Relaxed surfaces of Ga7Zn2Ni9 (P-31m)

Miller indices refer to the conventional cell with roughly a = 7.0 Å, c = 5.0 Å. A slab's termination, or an adsorbate's site, needn't be the most stable one. Unless it was free, the lattice is the bulk crystal's, which may come from another functional.

A (11-22) slab with CH3 added as an adsorbate (CGa35H3Ni45Zn10), relaxed in r2SCAN with the first 54 atoms held:
94
Lattice="8.6167 0 0 0 12.1859 0 0 0 22.2128" pbc="T T F"
Ga 0.006 0 5.622
Ga 5.758 0 5.635
Ga 8.608 4.052 5.625
Ga 8.608 8.133 5.625
Ga 2.854 0 5.725
Ga 2.891 4.026 5.666
Zn 5.735 4.069 5.703
Zn 5.735 8.117 5.703
Ga 2.891 8.16 5.666
Ni 1.409 2.029 5.884
Ni 4.282 1.987 5.888
Ni 7.234 2.004 5.919
Ni 1.428 6.093 5.916
Ni 4.183 6.093 5.914
Ni 7.317 6.093 5.938
Ni 1.409 10.157 5.884
Ni 4.282 10.199 5.888
Ni 7.234 10.182 5.919
Ga 5.732 6.093 7.734
Ni 1.384 0 7.848
Zn 2.861 2.024 7.838
Ga 5.722 2.032 7.784
Ga 0.035 2.061 7.849
Ni 1.447 4.079 7.821
Ni 7.171 4.061 7.832
Ni 1.447 8.107 7.821
Ni 7.171 8.125 7.832
Ga 0.035 10.124 7.849
Zn 2.861 10.162 7.838
Ga 5.722 10.153 7.784
Ni 4.348 0 7.876
Ni 7.191 0 7.878
Ni 4.311 4.073 7.888
Ga 0.031 6.093 7.903
Ga 2.86 6.093 7.852
Ni 4.311 8.113 7.888
Ga 2.869 0 9.815
Ni 7.175 2.013 9.81
Ga 2.842 4.037 9.847
Ni 7.105 6.093 9.797
Ga 2.842 8.149 9.847
Ni 7.175 10.173 9.81
Ga 0 0 9.856
Ga 5.748 0 9.898
Ni 1.441 2.013 9.903
Ni 4.308 2.035 9.856
Ga 5.775 4.037 9.866
Zn 0 4.074 9.856
Ni 1.512 6.093 9.916
Ni 4.308 6.093 9.856
Zn 0 8.112 9.856
Ga 5.775 8.149 9.866
Ni 1.441 10.173 9.903
Ni 4.308 10.151 9.856
Ni 1.42 0 11.834
Ni 4.275 0 11.842
Ni 4.3 4.08 11.834
Ga 8.589 6.093 11.795
Ni 4.3 8.107 11.833
Ni 7.236 0 11.86
Ga 2.892 2.027 11.919
Zn 5.763 2.026 11.867
Ga 8.58 2.072 11.862
Ni 1.451 4.071 11.883
Ni 7.171 4.096 11.881
Ga 5.716 6.093 11.933
Ni 1.451 8.115 11.883
Ni 7.171 8.089 11.881
Ga 8.58 10.114 11.862
Ga 2.892 10.158 11.919
Zn 5.763 10.16 11.867
Ga 2.901 6.093 11.983
Ni 1.385 1.995 13.79
Ni 4.334 1.98 13.808
Ni 7.215 2.019 13.825
Ni 1.302 6.092 13.753
Ni 7.237 6.093 13.783
Ni 1.385 10.19 13.79
Ni 4.334 10.205 13.809
Ni 7.215 10.166 13.826
Ga 5.766 0 13.98
Zn 2.87 4.025 13.993
Ga 5.734 4.014 13.978
Ni 4.307 6.09 14.01
Zn 2.87 8.159 13.993
Ga 5.734 8.17 13.979
Ga 2.862 0 14.08
Ga 8.615 -0.001 14.088
Ga 0.013 4.044 14.087
Ga 0.014 8.141 14.087
C 3.925 6.075 15.962
H 3.379 5.196 16.311
H 3.381 6.953 16.317
H 4.914 6.073 16.42
